Relaxed structures from a DFT study of the fcc Cu(111) / R-3m CaSi2(11-20) junction

They can include metastable forms and reference structures, such as a clean host or a free molecule. Learned potentials proposed many of the starting structures, and made any amorphous part.

The stack (10 Ca, 59 Cu and 20 Si atoms), relaxed in r2SCAN under constraints:
89
Lattice="6.6953 0 0 2.0725 10.0193 0 0 0 32" pbc="T T F"
Cu 3.738 0.51 6.5
Cu 6.143 1.345 6.5
Cu 1.852 2.18 6.5
Cu 4.256 3.015 6.5
Cu 6.661 3.85 6.5
Cu 2.37 4.685 6.5
Cu 4.775 5.52 6.5
Cu 7.179 6.355 6.5
Cu 2.888 7.19 6.5
Cu 5.293 8.025 6.5
Cu 7.697 8.86 6.5
Cu 3.406 9.694 6.5
Cu 5.188 0.241 8.557
Cu 0.897 1.076 8.557
Cu 3.302 1.911 8.557
Cu 5.706 2.746 8.557
Cu 1.415 3.581 8.557
Cu 3.82 4.416 8.557
Cu 6.224 5.251 8.557
Cu 1.933 6.086 8.557
Cu 4.338 6.921 8.557
Cu 6.742 7.756 8.557
Cu 2.451 8.591 8.557
Cu 4.856 9.425 8.557
Cu 2.345 0.817 10.592
Cu 4.738 1.655 10.616
Cu 7.157 2.469 10.614
Cu 2.876 3.312 10.618
Cu 5.271 4.136 10.634
Cu 7.684 4.952 10.603
Cu 3.378 5.813 10.634
Cu 5.777 6.642 10.59
Cu 8.191 7.482 10.598
Cu 3.875 8.317 10.585
Cu 6.29 9.153 10.596
Cu 8.701 9.999 10.587
Cu 7.243 6.327 12.589
Cu 5.283 8.033 12.603
Cu 7.755 8.907 12.609
Cu 3.454 9.741 12.613
Cu 3.772 0.545 12.656
Cu 6.138 1.375 12.66
Cu 1.918 2.225 12.676
Cu 6.727 3.814 12.708
Cu 2.447 4.694 12.715
Cu 4.83 5.54 12.687
Cu 2.931 7.206 12.711
Cu 4.326 3.058 12.757
Cu 6.758 7.752 14.473
Cu 0.841 1.203 14.593
Cu 6.32 5.252 14.637
Cu 3.346 1.99 14.75
Cu 2.486 8.644 14.693
Cu 4.869 9.374 14.671
Cu 5.152 0.194 14.754
Cu 1.548 3.626 14.824
Cu 3.929 4.511 14.839
Cu 1.98 6.147 14.769
Cu 4.392 6.95 14.849
Si 1.123 0.013 16.5
Ca 5.688 2.684 16.509
Si 3.497 0.54 16.563
Si 7.7 4.977 16.667
Si 5.355 5.775 16.696
Ca 7.648 7.957 17.016
Ca 2.242 2.67 18.362
Si 6.748 0.629 18.542
Ca 4.3 7.975 18.528
Si 4.46 0.042 18.631
Si 4.354 4.814 18.626
Si 2.135 5.76 18.667
Ca 5.546 2.682 20.527
Si 3.161 9.986 20.547
Si 3.334 0.706 20.574
Si 1.01 4.831 20.579
Si 5.459 5.781 20.561
Ca 7.667 7.947 20.623
Si 6.666 0.714 22.53
Ca 2.169 2.714 22.53
Si 4.36 4.849 22.53
Si 2.121 5.8 22.53
Ca 4.312 7.935 22.53
Si 6.511 9.935 22.53
Si 3.318 0.714 24.466
Ca 5.517 2.714 24.466
Si 1.013 4.849 24.466
Si 5.469 5.8 24.466
Ca 7.659 7.935 24.466
Si 3.163 9.935 24.466

The stack (10 Ca, 59 Cu and 20 Si atoms), relaxed in r2SCAN under constraints:
89
Lattice="6.6953 0 0 2.0725 10.0193 0 0 0 32" pbc="T T F"
Cu 3.738 0.51 6.5
Cu 6.143 1.345 6.5
Cu 1.852 2.18 6.5
Cu 4.256 3.015 6.5
Cu 6.661 3.85 6.5
Cu 2.37 4.685 6.5
Cu 4.775 5.52 6.5
Cu 7.179 6.355 6.5
Cu 2.888 7.19 6.5
Cu 5.293 8.025 6.5
Cu 7.697 8.86 6.5
Cu 3.406 9.694 6.5
Cu 5.188 0.241 8.557
Cu 0.897 1.076 8.557
Cu 3.302 1.911 8.557
Cu 5.706 2.746 8.557
Cu 1.415 3.581 8.557
Cu 3.82 4.416 8.557
Cu 6.224 5.251 8.557
Cu 1.933 6.086 8.557
Cu 4.338 6.921 8.557
Cu 6.742 7.756 8.557
Cu 2.451 8.591 8.557
Cu 4.856 9.425 8.557
Cu 2.35 0.786 10.615
Cu 4.752 1.621 10.607
Cu 7.159 2.473 10.611
Cu 2.865 3.313 10.585
Cu 5.271 4.143 10.584
Cu 7.667 4.985 10.604
Cu 3.379 5.814 10.591
Cu 5.809 6.666 10.589
Cu 8.195 7.495 10.626
Cu 3.915 8.315 10.605
Cu 6.319 9.163 10.634
Cu 8.718 9.976 10.621
Cu 1.944 2.195 12.629
Cu 4.332 3.011 12.604
Cu 2.404 4.708 12.628
Cu 4.874 5.584 12.579
Cu 2.95 7.214 12.65
Cu 3.775 0.513 12.747
Cu 6.213 1.349 12.665
Cu 6.707 3.892 12.667
Cu 7.245 6.382 12.699
Cu 5.381 8.073 12.685
Cu 7.751 8.875 12.746
Cu 3.482 9.655 12.69
Cu 3.934 4.491 14.484
Cu 1.089 1.027 14.597
Cu 4.378 6.992 14.623
Cu 5.795 2.859 14.694
Cu 1.486 3.611 14.692
Cu 5.264 0.222 14.769
Cu 3.449 2.035 14.768
Cu 6.284 5.296 14.838
Cu 2.007 6.089 14.754
Cu 6.755 7.737 14.834
Cu 2.445 8.6 14.816
Si 0.778 2.213 16.504
Ca 4.983 9.551 16.514
Si 5.1 1.675 16.578
Si 5.314 6.459 16.691
Si 2.975 7.253 16.662
Ca 3.02 4.273 17.021
Ca 8.426 9.558 18.365
Si 1.845 1.583 18.546
Ca 6.369 4.256 18.534
Si 4.133 2.172 18.642
Si 6.313 7.414 18.627
Si 1.839 6.472 18.665
Ca 5.12 9.55 20.53
Si 5.26 1.504 20.581
Si 0.808 2.246 20.551
Ca 2.997 4.285 20.626
Si 5.206 6.451 20.564
Si 2.959 7.401 20.581
Si 1.925 1.498 22.535
Si 4.152 2.297 22.535
Ca 6.352 4.297 22.535
Si 1.847 6.431 22.535
Si 6.303 7.383 22.535
Ca 8.494 9.517 22.535
Si 5.273 1.498 24.471
Si 0.805 2.297 24.471
Ca 3.004 4.297 24.471
Si 5.195 6.431 24.471
Si 2.955 7.383 24.471
Ca 5.146 9.517 24.471

The stack (10 Ca, 60 Cu and 20 Si atoms), relaxed in r2SCAN under constraints:
90
Lattice="6.6953 0 0 2.0725 10.0193 0 0 0 32" pbc="T T F"
Cu 3.738 0.51 6.5
Cu 6.143 1.345 6.5
Cu 1.852 2.18 6.5
Cu 4.256 3.015 6.5
Cu 6.661 3.85 6.5
Cu 2.37 4.685 6.5
Cu 4.775 5.52 6.5
Cu 7.179 6.355 6.5
Cu 2.888 7.19 6.5
Cu 5.293 8.025 6.5
Cu 7.697 8.86 6.5
Cu 3.406 9.694 6.5
Cu 5.188 0.241 8.557
Cu 0.897 1.076 8.557
Cu 3.302 1.911 8.557
Cu 5.706 2.746 8.557
Cu 1.415 3.581 8.557
Cu 3.82 4.416 8.557
Cu 6.224 5.251 8.557
Cu 1.933 6.086 8.557
Cu 4.338 6.921 8.557
Cu 6.742 7.756 8.557
Cu 2.451 8.591 8.557
Cu 4.856 9.425 8.557
Cu 2.356 0.809 10.627
Cu 4.753 1.647 10.602
Cu 7.165 2.475 10.597
Cu 2.865 3.312 10.623
Cu 5.266 4.146 10.607
Cu 7.7 4.971 10.578
Cu 5.785 6.645 10.59
Cu 8.203 7.489 10.605
Cu 3.884 8.314 10.615
Cu 6.299 9.148 10.6
Cu 8.727 9.997 10.584
Cu 3.38 5.821 10.652
Cu 6.222 1.35 12.621
Cu 6.763 3.894 12.606
Cu 7.267 6.332 12.581
Cu 5.301 8.021 12.622
Cu 7.8 8.923 12.605
Cu 3.83 0.532 12.67
Cu 1.907 2.22 12.71
Cu 4.293 3.045 12.662
Cu 4.836 5.545 12.685
Cu 3.483 9.715 12.696
Cu 2.444 4.699 12.754
Cu 2.923 7.196 12.787
Cu 6.835 7.761 14.418
Cu 5.819 2.79 14.509
Cu 0.98 1.16 14.729
Cu 3.388 1.951 14.748
Cu 6.3 5.301 14.674
Cu 5.008 9.382 14.689
Cu 5.319 0.288 14.825
Cu 3.916 4.451 14.824
Cu 2.487 8.561 14.834
Cu 1.486 3.618 14.915
Cu 1.955 6.081 14.919
Cu 4.392 6.954 14.864
Si 2.717 0.621 16.605
Si 0.382 0.017 16.668
Si 7.261 4.831 16.792
Si 4.92 5.643 16.756
Ca 7 7.911 17.033
Ca 4.99 2.646 17.075
Ca 3.696 7.934 18.546
Si 3.773 0.027 18.687
Si 6.086 0.543 18.736
Ca 1.62 2.633 18.66
Si 3.807 4.83 18.767
Si 1.582 5.751 18.766
Si 2.741 0.649 20.699
Ca 4.943 2.661 20.737
Si 7.148 4.821 20.701
Si 4.901 5.774 20.698
Ca 7.069 7.932 20.712
Si 2.571 9.919 20.703
Si 6.092 0.683 22.667
Ca 1.596 2.684 22.667
Si 3.787 4.818 22.667
Si 1.548 5.769 22.667
Ca 3.739 7.904 22.667
Si 5.938 9.904 22.667
Si 2.745 0.683 24.604
Ca 4.944 2.684 24.604
Si 7.135 4.818 24.604
Si 4.895 5.769 24.604
Ca 7.086 7.904 24.604
Si 2.59 9.904 24.604

The stack (10 Ca, 58 Cu and 20 Si atoms), relaxed in r2SCAN under constraints:
88
Lattice="6.6953 0 0 2.0725 10.0193 0 0 0 32" pbc="T T F"
Cu 3.738 0.51 6.5
Cu 6.143 1.345 6.5
Cu 1.852 2.18 6.5
Cu 4.256 3.015 6.5
Cu 6.661 3.85 6.5
Cu 2.37 4.685 6.5
Cu 4.775 5.52 6.5
Cu 7.179 6.355 6.5
Cu 2.888 7.19 6.5
Cu 5.293 8.025 6.5
Cu 7.697 8.86 6.5
Cu 3.406 9.694 6.5
Cu 5.188 0.241 8.557
Cu 0.897 1.076 8.557
Cu 3.302 1.911 8.557
Cu 5.706 2.746 8.557
Cu 1.415 3.581 8.557
Cu 3.82 4.416 8.557
Cu 6.224 5.251 8.557
Cu 1.933 6.086 8.557
Cu 4.338 6.921 8.557
Cu 6.742 7.756 8.557
Cu 2.451 8.591 8.557
Cu 4.856 9.425 8.557
Cu 2.348 0.807 10.592
Cu 4.75 1.654 10.596
Cu 7.157 2.475 10.596
Cu 2.876 3.315 10.603
Cu 5.272 4.137 10.611
Cu 7.679 4.971 10.611
Cu 3.378 5.817 10.619
Cu 5.792 6.643 10.594
Cu 8.195 7.486 10.62
Cu 3.898 8.309 10.603
Cu 6.302 9.14 10.603
Cu 8.7 9.981 10.608
Cu 3.824 0.541 12.614
Cu 6.183 1.386 12.638
Cu 1.904 2.228 12.635
Cu 4.831 5.541 12.638
Cu 3.472 9.722 12.63
Cu 4.334 3.049 12.708
Cu 6.719 3.841 12.683
Cu 2.426 4.697 12.685
Cu 7.248 6.383 12.662
Cu 2.935 7.206 12.71
Cu 5.359 7.995 12.657
Cu 7.728 8.858 12.705
Cu 0.899 1.248 14.618
Cu 3.311 1.966 14.646
Cu 6.257 5.299 14.602
Cu 5.026 9.376 14.572
Cu 5.281 0.325 14.702
Cu 3.876 4.491 14.732
Cu 2.543 8.606 14.698
Cu 1.481 3.641 14.809
Cu 1.938 6.116 14.773
Cu 4.356 6.966 14.778
Si 0.491 0.038 16.5
Si 2.878 0.593 16.466
Ca 5.313 2.681 16.547
Ca 7.002 7.946 16.492
Si 7.386 4.926 16.62
Si 5.006 5.668 16.608
Ca 3.8 7.959 18.308
Ca 1.79 2.671 18.388
Si 6.203 0.639 18.525
Si 6.01 10.014 18.487
Si 3.925 4.824 18.555
Si 1.707 5.812 18.563
Ca 7.196 7.955 20.447
Si 2.872 0.665 20.463
Ca 5.072 2.69 20.472
Si 7.27 4.849 20.475
Si 5.025 5.793 20.473
Si 2.696 9.959 20.467
Si 6.217 0.709 22.432
Ca 1.721 2.709 22.432
Si 3.912 4.843 22.432
Si 1.672 5.795 22.432
Ca 3.863 7.929 22.432
Si 6.062 9.929 22.432
Si 2.869 0.709 24.368
Ca 5.068 2.709 24.368
Si 7.259 4.843 24.368
Si 5.02 5.795 24.368
Ca 7.211 7.929 24.368
Si 2.715 9.929 24.368

The stack (10 Ca, 59 Cu and 20 Si atoms), relaxed in r2SCAN under constraints:
89
Lattice="6.6953 0 0 2.0725 10.0193 0 0 0 32" pbc="T T F"
Cu 3.738 0.51 6.5
Cu 6.143 1.345 6.5
Cu 1.852 2.18 6.5
Cu 4.256 3.015 6.5
Cu 6.661 3.85 6.5
Cu 2.37 4.685 6.5
Cu 4.775 5.52 6.5
Cu 7.179 6.355 6.5
Cu 2.888 7.19 6.5
Cu 5.293 8.025 6.5
Cu 7.697 8.86 6.5
Cu 3.406 9.694 6.5
Cu 5.188 0.241 8.557
Cu 0.897 1.076 8.557
Cu 3.302 1.911 8.557
Cu 5.706 2.746 8.557
Cu 1.415 3.581 8.557
Cu 3.82 4.416 8.557
Cu 6.224 5.251 8.557
Cu 1.933 6.086 8.557
Cu 4.338 6.921 8.557
Cu 6.742 7.756 8.557
Cu 2.451 8.591 8.557
Cu 4.856 9.425 8.557
Cu 2.349 0.796 10.585
Cu 4.749 1.646 10.599
Cu 7.165 2.475 10.588
Cu 2.877 3.322 10.592
Cu 5.26 4.148 10.613
Cu 7.69 4.994 10.605
Cu 3.391 5.823 10.63
Cu 5.795 6.64 10.614
Cu 8.211 7.475 10.617
Cu 3.903 8.301 10.619
Cu 6.312 9.13 10.606
Cu 8.721 9.983 10.59
Cu 3.806 0.499 12.622
Cu 6.203 1.34 12.612
Cu 1.982 2.204 12.607
Cu 6.716 3.915 12.595
Cu 4.328 3.038 12.712
Cu 2.433 4.703 12.686
Cu 4.819 5.546 12.719
Cu 7.238 6.427 12.708
Cu 5.348 8.015 12.685
Cu 7.824 8.871 12.658
Cu 3.489 9.697 12.659
Cu 2.942 7.185 12.765
Cu 7.2 2.493 14.484
Cu 7.638 4.993 14.644
Cu 6.433 9.035 14.6
Cu 2.393 0.87 14.681
Cu 4.776 1.601 14.699
Cu 0.038 0.032 14.761
Cu 5.281 4.096 14.777
Cu 3.333 5.732 14.848
Cu 5.712 6.616 14.83
Cu 3.92 8.257 14.763
Cu 2.87 3.295 14.857
Si 4.058 0.209 16.503
Ca 1.571 7.562 16.522
Si 3.753 9.711 16.573
Si 1.903 4.472 16.702
Si 6.252 5.268 16.674
Ca 6.298 2.289 17.025
Ca 5.009 7.578 18.369
Ca 2.953 2.271 18.535
Si 0.718 0.186 18.641
Si 2.898 5.433 18.636
Si 7.197 9.621 18.551
Si 5.118 4.488 18.676
Ca 1.702 7.568 20.538
Si 4.087 0.263 20.557
Ca 6.277 2.302 20.633
Si 1.79 4.469 20.571
Si 6.239 5.418 20.59
Si 3.914 9.544 20.586
Si 0.736 0.316 22.542
Ca 2.935 2.317 22.542
Si 5.126 4.451 22.542
Si 2.886 5.403 22.542
Ca 5.077 7.537 22.542
Si 7.276 9.537 22.542
Si 4.083 0.316 24.478
Ca 6.282 2.317 24.478
Si 1.778 4.451 24.478
Si 6.234 5.403 24.478
Ca 1.729 7.537 24.478
Si 3.929 9.537 24.478

The stack (10 Ca, 60 Cu and 20 Si atoms), relaxed in r2SCAN under constraints:
90
Lattice="6.6953 0 0 2.0725 10.0193 0 0 0 32" pbc="T T F"
Cu 3.738 0.51 6.5
Cu 6.143 1.345 6.5
Cu 1.852 2.18 6.5
Cu 4.256 3.015 6.5
Cu 6.661 3.85 6.5
Cu 2.37 4.685 6.5
Cu 4.775 5.52 6.5
Cu 7.179 6.355 6.5
Cu 2.888 7.19 6.5
Cu 5.293 8.025 6.5
Cu 7.697 8.86 6.5
Cu 3.406 9.694 6.5
Cu 5.188 0.241 8.557
Cu 0.897 1.076 8.557
Cu 3.302 1.911 8.557
Cu 5.706 2.746 8.557
Cu 1.415 3.581 8.557
Cu 3.82 4.416 8.557
Cu 6.224 5.251 8.557
Cu 1.933 6.086 8.557
Cu 4.338 6.921 8.557
Cu 6.742 7.756 8.557
Cu 2.451 8.591 8.557
Cu 4.856 9.425 8.557
Cu 2.362 0.811 10.605
Cu 4.736 1.641 10.624
Cu 7.17 2.475 10.583
Cu 2.873 3.311 10.624
Cu 5.26 4.14 10.607
Cu 7.681 4.977 10.597
Cu 3.389 5.812 10.615
Cu 5.781 6.644 10.611
Cu 8.191 7.478 10.583
Cu 3.901 8.314 10.606
Cu 6.294 9.163 10.617
Cu 8.714 9.986 10.591
Cu 6.192 1.407 12.588
Cu 6.695 3.844 12.611
Cu 7.232 6.391 12.627
Cu 7.728 8.836 12.61
Cu 3.532 9.732 12.626
Cu 1.923 2.193 12.682
Cu 2.465 4.695 12.67
Cu 4.849 5.517 12.711
Cu 2.926 7.206 12.669
Cu 5.343 8.041 12.698
Cu 3.833 0.543 12.785
Cu 4.311 3.038 12.755
Cu 8.691 9.997 14.427
Cu 7.629 4.953 14.519
Cu 7.155 2.441 14.682
Cu 5.771 6.581 14.734
Cu 3.821 8.376 14.694
Cu 2.839 3.29 14.83
Cu 3.364 5.788 14.756
Cu 8.133 7.452 14.836
Cu 6.341 9.199 14.838
Cu 2.366 0.787 14.868
Cu 4.803 1.66 14.924
Cu 5.267 4.123 14.921
Si 4.034 7.121 16.609
Si 6.372 7.723 16.671
Si 1.836 2.098 16.759
Si 6.184 2.907 16.794
Ca 8.521 9.848 17.041
Ca 1.762 5.094 17.083
Ca 5.13 9.826 18.552
Ca 5.131 5.109 18.664
Si 7.362 7.2 18.741
Si 2.98 7.713 18.692
Si 5.17 1.991 18.772
Si 2.945 2.911 18.772
Si 1.851 1.969 20.705
Si 6.299 2.922 20.706
Ca 1.809 5.083 20.743
Si 4.012 7.095 20.705
Si 6.254 7.844 20.709
Ca 8.451 9.831 20.717
Si 5.204 1.976 22.674
Si 2.965 2.927 22.674
Ca 5.156 5.062 22.674
Si 7.355 7.062 22.674
Si 2.887 7.861 22.674
Ca 5.086 9.861 22.674
Si 1.857 1.976 24.61
Si 6.313 2.927 24.61
Ca 1.808 5.062 24.61
Si 4.007 7.062 24.61
Si 6.234 7.861 24.61
Ca 8.434 9.861 24.61

The stack (9 Ca, 54 Cu and 18 Si atoms), relaxed in r2SCAN under constraints:
81
Lattice="6.6953 0 0 2.0725 10.0193 0 0 0 32" pbc="T T F"
Cu 3.738 0.51 6.5
Cu 6.143 1.345 6.5
Cu 1.852 2.18 6.5
Cu 4.256 3.015 6.5
Cu 6.661 3.85 6.5
Cu 2.37 4.685 6.5
Cu 4.775 5.52 6.5
Cu 7.179 6.355 6.5
Cu 2.888 7.19 6.5
Cu 5.293 8.025 6.5
Cu 7.697 8.86 6.5
Cu 3.406 9.694 6.5
Cu 5.188 0.241 8.557
Cu 0.897 1.076 8.557
Cu 3.302 1.911 8.557
Cu 5.706 2.746 8.557
Cu 1.415 3.581 8.557
Cu 3.82 4.416 8.557
Cu 6.224 5.251 8.557
Cu 1.933 6.086 8.557
Cu 4.338 6.921 8.557
Cu 6.742 7.756 8.557
Cu 2.451 8.591 8.557
Cu 4.856 9.425 8.557
Cu 8.163 7.495 10.547
Cu 4.73 1.64 10.607
Cu 7.172 2.489 10.607
Cu 2.842 3.317 10.607
Cu 5.285 4.163 10.586
Cu 7.677 5 10.644
Cu 3.398 5.761 10.603
Cu 5.776 6.652 10.612
Cu 3.919 8.345 10.582
Cu 6.297 9.161 10.619
Cu 8.721 9.978 10.592
Cu 2.339 0.813 10.653
Cu 2.931 7.192 12.457
Cu 6.232 1.36 12.57
Cu 4.272 3.146 12.582
Cu 1.932 2.226 12.734
Cu 6.682 3.892 12.669
Cu 7.236 6.476 12.667
Cu 5.316 8.042 12.685
Cu 7.778 8.875 12.653
Cu 3.454 9.668 12.746
Cu 3.776 0.474 12.764
Cu 2.39 4.754 12.823
Cu 4.841 5.609 12.767
Si 4.861 1.796 14.367
Cu 7.138 5.25 14.663
Cu 6.738 7.956 14.719
Cu 6.464 0.044 14.775
Si 2.151 0.583 14.782
Cu 7.171 2.563 14.772
Cu 4.944 4.15 14.818
Ca 3.132 7.338 15.123
Cu 2.874 2.833 15.171
Si 1.19 4.103 16.496
Si 5.39 9.359 16.564
Si 3.544 4.62 16.65
Si 7.733 8.873 16.695
Ca 5.823 6.407 17.013
Ca 5.603 1.802 17.101
Ca 2.296 1.801 18.598
Si 4.502 3.907 18.713
Si 6.872 4.289 18.683
Si 4.437 8.689 18.681
Ca 2.285 6.481 18.755
Si 2.183 9.577 18.759
Ca 5.692 1.73 20.72
Si 1.196 3.73 20.72
Si 3.423 4.528 20.72
Ca 5.622 6.529 20.72
Si 7.813 8.663 20.72
Si 5.573 9.615 20.72
Ca 2.344 1.73 22.656
Si 4.543 3.73 22.656
Si 6.77 4.528 22.656
Ca 2.274 6.529 22.656
Si 4.465 8.663 22.656
Si 2.226 9.615 22.656

One of the parted halves (60 Cu atoms), relaxed in r2SCAN with the first 24 atoms held:
60
Lattice="6.6953 0 0 2.0725 10.0193 0 0 0 32" pbc="T T F"
Cu 3.738 0.51 6.5
Cu 6.143 1.345 6.5
Cu 1.852 2.18 6.5
Cu 4.256 3.015 6.5
Cu 6.661 3.85 6.5
Cu 2.37 4.685 6.5
Cu 4.775 5.52 6.5
Cu 7.179 6.355 6.5
Cu 2.888 7.19 6.5
Cu 5.293 8.025 6.5
Cu 7.697 8.86 6.5
Cu 3.406 9.694 6.5
Cu 5.188 0.241 8.557
Cu 0.897 1.076 8.557
Cu 3.302 1.911 8.557
Cu 5.706 2.746 8.557
Cu 1.415 3.581 8.557
Cu 3.82 4.416 8.557
Cu 6.224 5.251 8.557
Cu 1.933 6.086 8.557
Cu 4.338 6.921 8.557
Cu 6.742 7.756 8.557
Cu 2.451 8.591 8.557
Cu 4.856 9.425 8.557
Cu 2.347 0.805 10.609
Cu 4.751 1.64 10.608
Cu 7.155 2.475 10.609
Cu 2.864 3.31 10.609
Cu 5.269 4.145 10.609
Cu 7.673 4.979 10.609
Cu 3.383 5.815 10.609
Cu 5.787 6.65 10.608
Cu 8.192 7.485 10.609
Cu 3.901 8.32 10.609
Cu 6.306 9.154 10.609
Cu 8.71 9.989 10.609
Cu 3.796 0.533 12.662
Cu 6.201 1.368 12.662
Cu 1.91 2.203 12.661
Cu 4.314 3.039 12.661
Cu 6.719 3.873 12.661
Cu 2.428 4.708 12.661
Cu 4.832 5.544 12.661
Cu 7.237 6.378 12.661
Cu 2.946 7.214 12.662
Cu 5.35 8.049 12.662
Cu 7.755 8.883 12.662
Cu 3.464 9.718 12.662
Cu 5.243 0.271 14.697
Cu 0.952 1.107 14.698
Cu 3.356 1.941 14.697
Cu 5.761 2.776 14.697
Cu 1.47 3.611 14.697
Cu 3.876 4.446 14.697
Cu 6.28 5.281 14.697
Cu 1.989 6.116 14.697
Cu 4.393 6.951 14.698
Cu 6.797 7.786 14.697
Cu 2.507 8.621 14.698
Cu 4.911 9.456 14.699

One of the parted halves (10 Ca and 20 Si atoms), relaxed in r2SCAN with the first 12 atoms held:
30
Lattice="6.6953 0 0 2.0725 10.0193 0 0 0 32" pbc="T T F"
Si 6.666 0.714 22.53
Ca 2.169 2.714 22.53
Si 4.36 4.849 22.53
Si 2.121 5.8 22.53
Ca 4.312 7.935 22.53
Si 6.511 9.935 22.53
Si 3.318 0.714 24.466
Ca 5.517 2.714 24.466
Si 1.013 4.849 24.466
Si 5.469 5.8 24.466
Ca 7.659 7.935 24.466
Si 3.163 9.935 24.466
Si 1.009 0.205 16.415
Si 3.351 0.35 16.43
Ca 5.525 2.503 16.545
Ca 7.531 7.942 16.633
Si 5.394 5.788 16.661
Si 7.149 4.667 17.611
Si 4.38 0.092 18.521
Si 6.708 0.37 18.5
Ca 2.214 2.546 18.505
Ca 4.278 8.004 18.464
Si 4.38 4.777 18.558
Si 2.183 5.847 18.651
Ca 5.565 2.676 20.451
Si 7.692 4.859 20.531
Ca 7.64 7.958 20.541
Si 1.063 0.006 20.551
Si 3.353 0.617 20.558
Si 5.413 5.773 20.551
